Relaxed structures: amorphous SiO2/HfO2 with an oxide layer of 75% Nb and 25% V

Each slab has the added oxide between SiO2 below and HfO2 above. Learned potentials melted, quenched and relaxed it. DFT then relaxed only its middle, for up to 12 steps.

A slab (Hf24Nb6O116Si24V2), relaxed in r2SCAN:
172
Lattice="10.5 0 0 0 10.5 0 0 0 30" pbc="T T F"
O 2.996 5.014 5.103
O 5.246 6.572 5.444
O 5.366 3.873 5.504
Si 4.455 5.193 5.806
O 7.318 8.254 6.039
O 0.257 4.085 6.068
O 7.016 1.911 6.243
Si 1.819 4.564 6.171
O 10.146 8.079 6.393
Si 5.887 7.631 6.529
O 3.101 0.407 6.624
O 2.465 3.141 6.692
Si 5.922 2.995 6.764
O 1.563 6.036 6.834
O 4.772 8.794 6.782
Si 8.675 8.676 6.876
O 8.685 10.321 6.925
O 2.119 8.527 7.211
Si 8.118 1.306 7.277
Si 0.922 7.451 7.273
Si 3.167 1.871 7.372
O 9.255 2.443 7.388
Si 3.418 9.474 7.357
O 4.739 2.2 7.52
Si 10.026 3.853 7.521
O 4.248 5.209 7.464
O 6.521 4.073 7.855
O 9.201 5.213 7.922
O 6.17 6.789 7.902
O 8.483 7.932 8.302
Si 5.619 5.339 8.374
O 7.323 1.287 8.692
O 0.644 3.569 8.675
O 2.486 1.594 8.828
Si 9.276 6.598 8.82
O 0.328 7.123 8.767
O 3.622 9.763 8.96
Si 1.448 2.519 9.655
O 5.256 5.446 9.909
O 5.899 10.253 10.128
Si 6.885 1.03 10.202
O 8.708 6.193 10.268
Si 4.315 10.144 10.354
O 0.687 1.362 10.558
O 6.157 2.329 10.809
O 2.001 3.556 10.788
O 8.169 0.647 11.102
O 3.774 1.01 11.141
Si 5.004 5.84 11.456
Si 8.752 5.314 11.636
O 7.729 4.088 11.698
O 10.216 4.635 11.683
O 3.484 6.351 11.715
O 4.014 9.244 11.719
O 6.073 6.973 11.892
Si 0.818 0.934 12.128
Si 6.351 3.31 12.095
Si 1.073 3.893 12.068
O 5.193 4.443 12.233
O 7.882 8.881 12.4
O 10.244 10.216 12.36
Si 8.591 10.32 12.414
Si 3.645 0.138 12.552
O 8.409 6.335 12.84
O 2.049 0.194 12.9
O 0.811 2.448 12.859
Si 7.246 7.477 12.903
O 1.825 4.848 13.122
Si 2.588 6.329 13.061
O 1.581 7.578 13.248
O 6.32 2.512 13.465
O 8.424 0.678 13.743
O 4.518 0.501 13.826
O 3.573 6.248 14.363
O 6.583 7.671 14.369
Nb 0.588 8.702 14.596
O 3.28 2.768 14.749
O 9.582 7.939 14.669
Nb 5.239 1.948 15.044
O 10.077 2.784 15.167
Nb 1.597 3.26 15.294
O 0.036 10.46 15.268
Nb 9.108 1.247 15.468
O 7.087 1.283 15.685
O 1.661 5.008 15.826
O 5.652 3.702 15.86
Nb 2.943 6.588 16.111
V 6.084 7.801 16.062
O 1.544 7.896 16.058
O 4.356 7.974 16.25
O 4.869 1.046 16.628
O 6.407 6.346 16.803
O 6.786 9.128 16.815
O 1.668 2.37 16.885
O 8.866 1.268 17.388
Nb 6.434 4.314 17.476
O 3.684 5.606 17.454
Hf 6.649 0.59 17.66
O 8.227 4.666 17.842
O 6.537 2.556 18.066
O 8.968 9.33 18.583
Hf 2.17 1.879 18.749
O 3.002 0.166 18.821
O 0.447 0.84 19.197
O 5.503 4.577 19.168
O 5.473 10.171 19.169
Hf 9.206 1.994 19.343
O 2.456 7.34 19.251
O 0.005 3.679 19.398
O 2.752 3.742 19.424
O 7.734 7.036 19.388
O 4.974 7.3 19.427
Hf 3.641 5.603 19.529
O 10.168 7.062 19.503
Hf 3.724 8.991 19.61
O 7.645 0.809 19.712
Hf 8.858 5.27 19.753
V 8.867 8.383 19.834
O 7.985 3.421 20.171
Hf 6.271 0.128 20.945
O 2.046 1.922 20.948
Hf 6.268 7.192 20.916
Hf 1.119 7.311 20.855
Hf 1.207 3.833 21.018
Hf 6.204 3.827 20.984
O 2.154 5.591 21.032
O 7.444 8.893 20.962
O 2.118 9.124 20.956
Hf 0.942 0.291 21.089
O 7.349 5.511 21.22
O 10.076 8.978 21.232
O 5.409 1.969 21.323
O 9.934 1.788 21.353
O 4.803 5.449 21.352
O 10.162 5.354 21.384
O 4.844 9.021 21.364
O 3.042 0.225 22.971
O 8.293 0.225 22.96
O 3.043 3.703 22.969
O 8.294 3.702 22.962
O 3.056 7.213 22.966
O 8.307 7.213 22.957
O 0.323 0.215 23.167
O 5.571 0.215 23.166
O 0.323 3.708 23.167
O 5.572 3.709 23.166
O 0.334 7.212 23.157
O 5.582 7.213 23.154
Hf 4.467 5.461 23.448
Hf 9.72 5.46 23.444
Hf 4.467 8.963 23.45
Hf 9.719 8.962 23.442
Hf 4.455 1.962 23.457
Hf 9.707 1.961 23.45
Hf 7.05 0.214 24.549
Hf 7.05 3.708 24.55
Hf 7.056 7.211 24.542
Hf 1.797 0.213 24.558
Hf 1.798 3.708 24.557
Hf 1.805 7.21 24.551
O 3.093 1.964 24.939
O 8.344 1.963 24.929
O 3.101 5.461 24.921
O 8.351 5.46 24.912
O 3.101 8.964 24.922
O 8.352 8.965 24.911
O 0.649 1.961 24.98
O 5.902 1.963 24.979
O 0.66 5.465 24.974
O 5.911 5.466 24.97
O 0.659 8.958 24.973
O 5.913 8.96 24.972

A slab (Hf24Nb6O116Si24V2), relaxed in r2SCAN:
172
Lattice="10.5 0 0 0 10.5 0 0 0 30" pbc="T T F"
O 10.183 8.895 5.319
O 0.717 1.18 5.543
O 9.416 6.224 5.59
O 10.373 3.712 5.668
O 7.665 4.291 5.94
O 4.187 0.811 6.037
Si 0.645 10.102 6.014
O 5.076 3.48 6.082
Si 9.2 7.764 6.085
O 7.568 8.087 6.139
O 2.51 2.918 6.219
Si 9.216 4.729 6.244
O 2.205 9.547 6.17
Si 0.905 2.618 6.345
O 4.89 8.663 6.492
Si 3.995 2.358 6.611
O 5.842 6.102 6.65
Si 6.223 4.49 6.688
Si 3.746 9.859 6.711
Si 6.169 7.696 6.948
O 10.27 10.38 7.348
O 9.73 7.758 7.62
O 9.373 4.705 7.874
O 0.59 2.769 7.965
O 4.166 2.169 8.231
O 6.368 3.982 8.216
O 3.679 10.112 8.331
Si 9.988 9.17 8.361
O 6.127 0.39 8.513
O 6.428 7.874 8.571
Si 10.389 3.931 8.887
Si 4.596 0.791 8.994
O 0.977 9.071 8.982
O 8.571 9.499 9.039
O 1.213 4.897 9.074
Si 6.92 9.437 9.112
O 4.059 4.843 9.43
Si 5.626 4.293 9.666
Si 2.543 5.355 9.861
O 2.482 6.992 9.956
O 9.563 3.649 10.219
Si 1.546 8.287 10.334
O 4.22 0.744 10.538
O 5.788 2.873 10.491
O 6.418 5.4 10.643
O 6.54 9.35 10.642
O 0.276 7.764 11.231
O 2.422 9.346 11.21
O 2.23 4.659 11.312
Si 9.071 4.142 11.675
Si 3.563 10.369 11.731
Si 6.494 2.312 11.883
O 9.153 5.76 11.922
O 7.066 0.831 12.107
O 7.686 3.422 12.095
Si 6.004 5.957 12.147
O 4.537 5.322 12.239
Si 9.667 7.306 12.345
O 6.045 7.514 12.391
O 8.504 8.412 12.51
Nb 6.671 9.363 12.538
O 10.151 3.343 12.637
Si 3.062 4.969 12.631
O 4.735 9.719 12.595
O 2.941 1.069 12.684
O 5.312 2.429 13.028
Si 3.824 2.123 13.514
O 2.437 6.177 13.453
O 3.094 3.629 13.58
O 6.643 5.414 13.6
O 10.47 7.13 13.807
V 10.016 3.475 14.347
O 6.564 9.716 14.508
O 1.016 4.254 14.748
O 8.844 4.543 14.678
Nb 1.325 6.466 14.955
O 3.576 1.909 15.112
O 9.701 2.025 15.234
Nb 6.984 5.38 15.436
O 8.135 7.024 15.586
Nb 2.679 3.492 15.813
O 2.314 7.808 15.766
O 6.464 3.545 15.859
O 2.985 5.351 15.987
Si 6.168 9.916 16.062
O 5.526 6.225 16.201
O 5.857 1.027 16.449
O 0.246 5.876 16.452
O 4.843 9.051 16.551
Si 5.758 2.553 16.916
O 1.365 2.859 16.867
Hf 3.897 7.278 16.873
Nb 9.249 6.849 17.045
O 7.444 9.5 16.992
Hf 10.07 1.789 17.182
O 4.245 3.254 17.219
O 8.212 5.062 17.232
O 0.683 0.331 17.499
O 0.003 8.219 17.509
O 8.704 0.954 18.518
O 6.324 2.881 18.467
O 3.442 5.989 18.555
O 2.952 8.381 18.617
O 8.309 7.321 18.702
O 9.964 3.073 18.845
Hf 0.999 9.396 18.79
O 5.782 8.249 18.896
Hf 7.72 9.515 18.942
O 2.929 0.353 18.973
O 5.967 0.233 19.102
Hf 4.505 4.325 19.067
O 6.203 5.373 19.112
O 2.329 3.486 19.249
Hf 8.093 4.526 19.19
O 9.959 5.477 19.409
Nb 4.403 9.585 19.425
O 9.643 9.363 19.695
V 0.797 4.117 19.82
Hf 2.782 6.93 20.328
Hf 9.505 1.485 20.367
Hf 2.659 1.695 20.448
Hf 6.261 1.758 20.409
O 4.484 2.824 20.44
O 1.002 7.876 20.354
O 7.936 2.945 20.523
Hf 6.17 6.958 20.456
Hf 9.449 7.385 20.476
O 0.916 0.48 20.681
O 4.285 8.254 20.84
O 7.63 8.31 20.837
O 7.834 0.424 20.922
O 1.386 5.377 20.869
O 4.362 5.578 20.899
O 7.906 5.731 20.909
O 4.333 0.369 20.969
O 0.638 2.948 21.017
O 2.631 1.522 22.56
O 6.13 1.519 22.56
O 9.636 1.524 22.561
O 2.629 6.771 22.558
O 6.134 6.768 22.556
O 9.641 6.774 22.559
O 2.627 4.244 22.756
O 6.13 4.242 22.753
O 9.631 4.245 22.753
O 2.632 9.495 22.759
O 6.131 9.492 22.753
O 9.633 9.494 22.758
Hf 0.882 0.11 23.046
Hf 4.38 0.108 23.045
Hf 7.88 0.106 23.045
Hf 0.88 5.361 23.042
Hf 4.378 5.356 23.038
Hf 7.879 5.357 23.041
Hf 2.627 2.771 24.145
Hf 6.127 2.77 24.145
Hf 9.63 2.773 24.145
Hf 2.631 8.02 24.145
Hf 6.131 8.018 24.143
Hf 9.634 8.022 24.147
O 0.88 1.48 24.518
O 4.379 1.475 24.518
O 7.876 1.475 24.516
O 0.881 6.728 24.519
O 4.382 6.723 24.512
O 7.881 6.725 24.512
O 0.876 3.922 24.571
O 4.379 3.916 24.566
O 7.879 3.917 24.567
O 0.883 9.17 24.575
O 4.383 9.165 24.57
O 7.879 9.166 24.571

A slab (Hf24Nb6O116Si24V2), relaxed in r2SCAN:
172
Lattice="10.5 0 0 0 10.5 0 0 0 30" pbc="T T F"
O 1.71 0.561 5.284
O 2.025 3.406 5.411
O 8.828 3.955 5.722
O 2.77 6.049 5.673
O 9.518 6.581 5.663
O 4.935 7.755 5.786
O 2.35 8.626 5.791
O 10.242 9.147 5.757
Si 1.447 2 6.004
O 10.325 1.927 6.127
Si 1.227 9.735 6.127
O 7.623 1.511 6.232
Si 3.375 7.465 6.242
O 7.717 8.217 6.338
Si 2.111 4.739 6.387
Si 9.323 7.994 6.445
Si 8.882 2.516 6.499
Si 9.522 5.212 6.506
Si 6.15 8.318 6.758
O 0.576 4.932 6.886
O 5.924 9.937 6.85
Si 6.875 0.625 7.398
O 2.175 1.933 7.462
O 3.033 4.495 7.683
O 1.116 10.161 7.716
O 8.635 5.38 7.873
O 3.365 7.484 7.867
O 9.944 7.774 7.952
O 8.842 2.826 8.097
O 5.944 7.46 8.138
O 8.086 10.448 8.243
O 5.98 1.523 8.39
Si 1.67 0.915 8.614
Si 8.258 4.146 8.849
Si 4.543 7.228 8.956
O 6.67 3.954 9.072
O 0.098 1.198 9.264
Si 3.154 4.531 9.284
O 0.722 6.195 9.394
Si 10.311 7.506 9.438
Si 9.003 0.726 9.505
O 4.006 3.231 9.626
O 4.139 5.782 9.614
Si 6.441 2.332 9.697
O 2.788 0.943 9.817
O 7.932 1.823 10.141
O 9.402 4.304 10.07
O 0.639 8.701 10.141
O 1.78 4.203 10.187
O 4.378 8.213 10.22
Si 0.357 4.974 10.387
O 9.001 7.135 10.37
Si 3.806 1.99 10.626
O 5.421 1.743 10.833
O 9.136 10.186 10.764
Si 10.411 9.436 11.401
Si 3.868 7.89 11.732
O 0.104 5.721 11.889
Si 9.32 6.852 11.944
O 2.535 7.036 12.04
O 3.28 2.412 12.094
O 0.994 10.368 12.146
O 3.604 9.453 12.261
O 5.112 7.041 12.429
O 9.978 8.253 12.449
O 8.119 6.354 12.843
O 0.192 3.01 13.291
V 2.315 10.079 13.281
O 4.729 4.396 13.695
Hf 1.485 6.345 13.656
O 8.476 1.361 13.755
O 2.205 4.536 13.786
V 5.073 6.052 13.895
O 2.28 1.111 14.017
Nb 3.229 2.931 13.956
O 1.671 8.659 14.049
O 8.293 4.162 14.288
Si 8.308 5.776 14.424
O 6.385 10.321 14.367
Nb 9.551 2.75 14.537
O 10.007 6.184 14.47
O 3.697 6.771 14.589
O 4.69 1.823 14.698
O 6.593 6.202 14.732
Si 7.899 0.238 14.767
O 3.781 9.764 14.825
O 8.949 9.54 14.979
Si 5.028 0.286 15.149
O 0.134 1.235 15.638
O 1.569 6.71 15.817
Nb 2.727 8.38 15.885
O 2.626 3.055 15.973
O 8.415 5.898 16.209
O 8.03 0.925 16.285
O 10.369 3.876 16.338
O 5.366 0.154 16.722
Nb 10.35 6.249 16.682
O 1.504 9.477 16.698
Hf 9.951 10.011 16.661
O 9.9 7.984 16.827
O 7.21 3.441 16.934
O 4.138 8.158 16.947
Hf 0.935 2.385 17.048
O 5.125 5.053 16.979
Nb 6.897 5.331 17.392
Nb 6.692 1.747 17.647
Hf 3.648 3.858 17.641
O 4.915 2.27 18.146
O 0.002 0.843 18.249
O 2.793 5.498 18.241
O 6.561 7.329 18.179
Hf 5.381 9.062 18.284
O 7.049 10.306 18.431
O 2.27 2.475 18.544
O 0.032 6.097 18.516
O 7.296 5.131 19.123
O 3.966 10.352 19.192
O 7.361 2.07 19.295
O 9.762 8.897 19.436
O 3.966 7.796 19.532
O 4.015 3.879 19.844
Hf 3.696 1.91 20.017
Hf 3.53 5.841 20.031
Hf 0.215 0.015 20.091
Hf 7.004 6.975 20.208
Hf 0.118 7.24 20.236
O 6.226 8.921 20.299
Hf 7.126 0.319 20.37
O 1.503 8.864 20.48
Hf 3.39 9.235 20.733
O 2.096 0.812 20.829
O 9.019 0.637 20.909
O 5.334 1.039 20.942
O 5.412 6.114 20.918
O 1.797 6.186 20.886
O 8.875 6.534 20.865
O 0.136 2.361 22.523
O 3.642 2.357 22.529
O 7.142 2.364 22.534
O 0.141 7.607 22.519
O 3.651 7.605 22.524
O 7.157 7.612 22.528
O 0.146 5.079 22.72
O 3.647 5.078 22.725
O 7.146 5.085 22.731
O 0.143 10.333 22.713
O 3.649 10.33 22.716
O 7.147 10.334 22.723
Hf 1.895 0.945 23.002
Hf 5.397 0.948 23.014
Hf 8.895 0.952 23.008
Hf 1.896 6.191 23.006
Hf 5.397 6.196 23.013
Hf 8.899 6.2 23.01
Hf 0.142 3.608 24.112
Hf 3.643 3.607 24.116
Hf 7.144 3.614 24.12
Hf 0.147 8.861 24.103
Hf 3.648 8.859 24.107
Hf 7.152 8.862 24.113
O 1.887 2.311 24.477
O 5.39 2.314 24.49
O 8.895 2.319 24.486
O 1.894 4.755 24.54
O 5.391 4.757 24.545
O 8.896 4.762 24.541
O 1.896 7.564 24.472
O 5.402 7.565 24.483
O 8.907 7.568 24.485
O 1.898 10.005 24.527
O 5.397 10.005 24.537
O 8.9 10.012 24.534

A slab (Hf24Nb6O116Si24V2), relaxed in r2SCAN:
172
Lattice="10.5 0 0 0 10.5 0 0 0 30" pbc="T T F"
O 8.546 9.016 5.228
O 9.991 1.163 5.425
O 8.214 6.169 5.458
O 1.482 3.083 5.854
O 9.409 3.753 5.871
Si 7.879 7.685 5.992
Si 9.007 10.452 5.98
O 6.736 4.058 6.054
O 2.165 5.665 6.137
O 6.249 7.796 6.147
O 7.59 0.715 6.197
Si 10.462 2.546 6.215
Si 8.198 4.75 6.301
O 3.49 7.952 6.441
O 4.088 3.887 6.474
Si 2.477 4.132 6.622
O 5.176 10.099 6.663
Si 4.969 8.501 6.885
Si 2.273 7.023 7.035
Si 5.566 3.624 7.103
O 0.841 7.789 7.085
Si 6.334 0.602 7.215
O 9.816 9.944 7.305
O 5.664 2.043 7.415
O 8.616 7.689 7.43
O 10.492 2.224 7.797
Si 10.016 8.405 7.806
O 8.33 4.993 7.918
O 2.137 4.033 8.207
O 5.89 4.426 8.501
O 4.992 8.235 8.474
O 6.987 0.029 8.58
O 2.608 6.528 8.56
Si 7.31 4.896 9.182
Si 0.088 1.806 9.321
Si 2.31 5.166 9.376
O 10.16 8.251 9.371
O 1.217 0.682 9.518
O 9.117 1.329 9.766
Si 4.363 8.65 9.945
O 7.727 3.58 10.028
O 2.863 9.31 9.979
O 0.924 5.489 10.146
Si 6.871 10.318 10.176
O 0.406 3.019 10.308
O 7.511 6.099 10.254
O 3.32 4.691 10.573
O 5.452 9.673 10.556
Si 8.126 2.201 10.716
O 8.146 9.46 10.692
Si 1.706 10.215 10.713
Si 9.588 8.734 10.793
O 6.833 1.255 10.906
O 4.296 7.474 11.06
Si 0.401 4.352 11.184
O 0.375 9.523 11.371
Si 8.469 6.103 11.604
O 9.486 4.875 11.68
O 9.307 7.462 11.729
O 2.285 0.519 11.987
O 8.844 2.412 12.132
Si 3 4.612 12.202
O 1.463 4.113 12.38
Si 3.862 7.473 12.633
O 2.966 6.136 12.795
O 4.024 3.592 12.934
O 7.592 5.943 12.942
O 3.28 8.916 13.138
Si 3.072 0.05 13.327
O 4.462 0.884 13.257
O 6.412 2.639 13.53
O 5.151 7.133 13.554
Si 4.837 2.397 13.732
Nb 8.292 2.263 13.944
O 9.921 1.065 14.304
Nb 6.544 6.299 14.443
O 2.328 0.536 14.725
O 8.794 3.633 14.835
O 7.413 0.887 15.242
O 4.424 2.412 15.33
O 6.134 4.797 15.362
O 6.951 7.698 15.542
Nb 0.427 0.944 15.867
O 3.44 4.989 16.105
O 3.698 7.901 16.133
O 4.671 10.376 16.297
Nb 3.279 0.909 16.666
O 1.272 2.378 16.675
Hf 4.857 3.892 16.729
Hf 5.449 8.44 16.762
O 9.375 0.926 16.928
V 7.602 0.969 16.89
O 0.964 6.452 16.858
O 1.464 10.124 16.863
O 6.757 2.447 17.325
Hf 2.947 6.488 17.251
O 6.968 9.942 17.408
O 5.435 6.487 17.527
O 3.587 2.521 17.7
O 8.757 6.281 17.706
V 10.348 6.364 18.137
O 0.088 4.492 18.547
O 3.142 0.289 18.566
O 10.375 8.197 18.572
O 5.495 4.227 18.749
Hf 1.513 3.067 18.8
O 2.807 4.807 18.769
O 5.166 8.74 18.754
O 2.649 7.903 18.854
Hf 6.833 6.096 18.961
Hf 1.423 9.621 19.003
O 5.599 1.03 19.125
O 8.025 1.04 19.109
O 0.677 1.109 19.057
O 7.885 4.305 19.07
O 7.577 8.091 19.177
Nb 6.715 2.708 19.465
Nb 6.657 9.853 19.517
O 10.416 6.332 20.098
O 5.311 6.344 20.288
Hf 4.013 0.981 20.367
Hf 9.649 1.094 20.432
Hf 9.42 4.547 20.391
Hf 4.038 4.655 20.353
Hf 3.99 7.989 20.391
Hf 9.266 8.044 20.375
O 2.808 2.734 20.541
O 0.119 2.933 20.547
O 0.012 9.712 20.563
O 5.363 2.826 20.776
O 2.733 9.78 20.808
O 8.069 2.729 20.915
O 8.028 6.227 20.861
O 5.34 9.79 20.9
O 8.028 9.809 20.917
O 2.913 6.283 20.974
O 3.943 1.024 22.522
O 9.195 1.026 22.531
O 3.942 4.528 22.524
O 9.192 4.529 22.531
O 3.944 8.026 22.522
O 9.195 8.025 22.529
O 1.416 1.031 22.722
O 6.668 1.033 22.721
O 1.414 4.53 22.719
O 6.667 4.532 22.722
O 1.417 8.03 22.721
O 6.668 8.032 22.724
Hf 2.53 2.782 23.006
Hf 7.782 2.782 23.014
Hf 2.531 6.28 23.007
Hf 7.782 6.281 23.016
Hf 2.532 9.78 23.007
Hf 7.783 9.782 23.015
Hf 5.195 1.03 24.107
Hf 10.447 1.03 24.114
Hf 5.195 4.53 24.108
Hf 10.447 4.53 24.113
Hf 5.195 8.03 24.109
Hf 10.447 8.03 24.113
O 1.093 2.781 24.535
O 3.9 2.779 24.477
O 6.341 2.781 24.535
O 9.152 2.782 24.487
O 1.095 6.279 24.534
O 3.902 6.282 24.479
O 6.342 6.28 24.536
O 9.152 6.282 24.489
O 1.094 9.781 24.534
O 3.902 9.778 24.48
O 6.342 9.783 24.535
O 9.153 9.778 24.488

A slab (Hf24Nb6O116Si24V2), relaxed in r2SCAN:
172
Lattice="10.5 0 0 0 10.5 0 0 0 30" pbc="T T F"
O 1.194 2.421 5.186
O 9.444 0.815 5.546
O 3.773 2.955 5.611
O 1.853 4.984 5.569
O 1.628 7.661 5.664
O 5.391 8.342 5.82
O 7.312 9.922 5.845
Si 2.246 3.444 5.904
O 3.962 6.274 5.89
O 5.031 0.62 5.96
Si 0.433 1.247 6.008
O 1.341 10.381 5.965
O 9.752 8.802 6.134
Si 2.404 6.354 6.259
O 6.418 5.698 6.391
Si 0.856 8.887 6.402
Si 5.823 9.786 6.434
Si 8.786 10.09 6.397
Si 4.861 2.137 6.518
O 6.269 3.005 6.53
Si 5.295 6.881 6.534
Si 6.443 4.4 7.383
O 0.125 1.775 7.511
O 2.088 3.343 7.503
O 2.34 6.485 7.888
O 1.108 8.76 8
O 8.699 10.322 8.013
O 4.353 1.982 8.069
O 5.27 7.155 8.135
O 5.719 9.681 8.062
O 5.158 4.375 8.379
O 7.704 4.504 8.414
Si 0.986 2.712 8.491
Si 1.553 7.498 8.901
Si 5.941 8.342 8.991
O 0.121 3.906 9.138
O 7.555 8.2 9.11
Si 4.655 3.074 9.179
O 0.23 6.616 9.275
Si 8.428 9.547 9.401
O 1.815 1.915 9.597
Si 7.653 4.743 10.052
Si 0.083 5.226 10.066
O 2.372 7.856 10.206
O 9.754 9.15 10.22
O 6.529 5.868 10.436
O 5.226 8.575 10.394
O 7.543 10.499 10.402
O 4.689 2.756 10.694
O 9.073 5.201 10.657
O 7.147 3.375 10.752
O 2.353 10.191 10.872
Si 1.647 1.095 10.991
O 1.302 5.063 11.108
O 3.981 5.561 11.144
O 0.074 0.853 11.349
Si 5.483 5.876 11.681
Si 2.29 8.621 11.709
Si 10.157 9.808 11.666
Si 2.551 5.627 11.987
Si 5.138 8.675 12.016
Si 7.482 10.497 12.035
O 2.161 2.127 12.111
Nb 6.07 2.901 12.338
O 0.8 8.953 12.366
O 2.305 7.078 12.544
O 3.687 9.068 12.503
O 7.283 1.502 12.562
O 5.578 7.214 12.552
O 6.2 9.724 12.597
O 8.839 9.855 12.603
O 5.978 4.729 12.729
O 2.756 4.507 13.164
O 4.466 2.443 13.289
Si 2.908 2.91 13.258
O 6.936 3.098 14.432
O 2.168 2.502 14.673
O 8.166 8.249 15.18
O 0.092 1.174 15.84
V 0.998 2.454 15.951
Nb 6.71 3.769 16.047
O 8.117 5.088 16.192
O 5.199 7.967 16.195
O 5.046 2.413 16.381
O 10.465 3.818 16.42
O 5.304 5.058 16.379
O 2.594 4.96 16.541
Nb 7.119 8.318 16.512
O 2.251 7.836 17.093
O 3.916 10.344 17.15
O 2.066 2.222 17.391
V 3.91 4.988 17.42
O 7.14 10 17.421
Nb 3.907 8.443 17.452
Nb 4.003 1.667 17.61
Nb 9.416 4.912 17.574
O 7.394 3.007 17.675
O 7.636 7.122 17.884
O 0.021 6.287 18.072
O 3.865 6.483 18.381
O 3.813 3.567 18.516
Hf 1.753 6.969 19.034
O 5.419 1.484 19.106
O 10.293 3.845 19.076
O 5.43 8.471 19.145
O 8.164 4.985 19.221
O 2.951 8.831 19.28
Hf 6.739 10.22 19.325
O 2.93 1.226 19.442
O 0.434 1.336 19.523
Hf 1.72 3.064 19.471
O 0.458 8.543 19.512
O 2.093 5.047 19.64
Hf 6.94 3.221 19.686
O 5.707 4.971 19.69
Hf 6.897 6.712 19.717
O 7.933 1.232 19.917
Hf 1.573 10.215 19.993
O 7.922 8.828 20.111
Hf 9.639 4.899 20.827
Hf 3.972 5.075 20.833
O 3.019 6.888 20.93
Hf 4.234 8.507 20.934
Hf 4.27 1.469 20.986
Hf 9.579 1.649 20.956
Hf 9.602 8.231 20.979
O 3.099 3.199 21.075
O 8.357 6.559 21.091
O 8.358 3.344 21.162
O 5.585 10.24 21.248
O 0.34 6.588 21.304
O 5.671 2.961 21.352
O 0.432 3.214 21.388
O 5.551 6.872 21.369
O 0.02 10.196 21.422
O 2.947 10.186 21.444
O 4.427 1.444 23.039
O 9.677 1.446 23.037
O 4.425 4.947 23.037
O 9.675 4.947 23.036
O 4.425 8.445 23.036
O 9.676 8.448 23.035
O 1.705 1.438 23.233
O 6.954 1.44 23.234
O 1.704 4.937 23.233
O 6.955 4.938 23.235
O 1.704 8.438 23.233
O 6.954 8.438 23.232
Hf 0.592 3.188 23.521
Hf 5.841 3.19 23.522
Hf 0.592 6.689 23.519
Hf 5.841 6.689 23.521
Hf 0.591 10.189 23.522
Hf 5.841 10.188 23.521
Hf 3.177 1.438 24.623
Hf 8.428 1.439 24.623
Hf 3.176 4.938 24.622
Hf 8.428 4.939 24.621
Hf 3.177 8.437 24.621
Hf 8.427 8.438 24.622
O 2.031 3.187 25.047
O 4.472 3.193 24.994
O 7.282 3.188 25.05
O 9.723 3.194 24.991
O 2.032 6.687 25.045
O 4.472 6.693 24.994
O 7.283 6.688 25.047
O 9.723 6.694 24.992
O 2.032 10.188 25.047
O 4.473 10.19 24.993
O 7.282 10.189 25.046
O 9.723 10.193 24.995
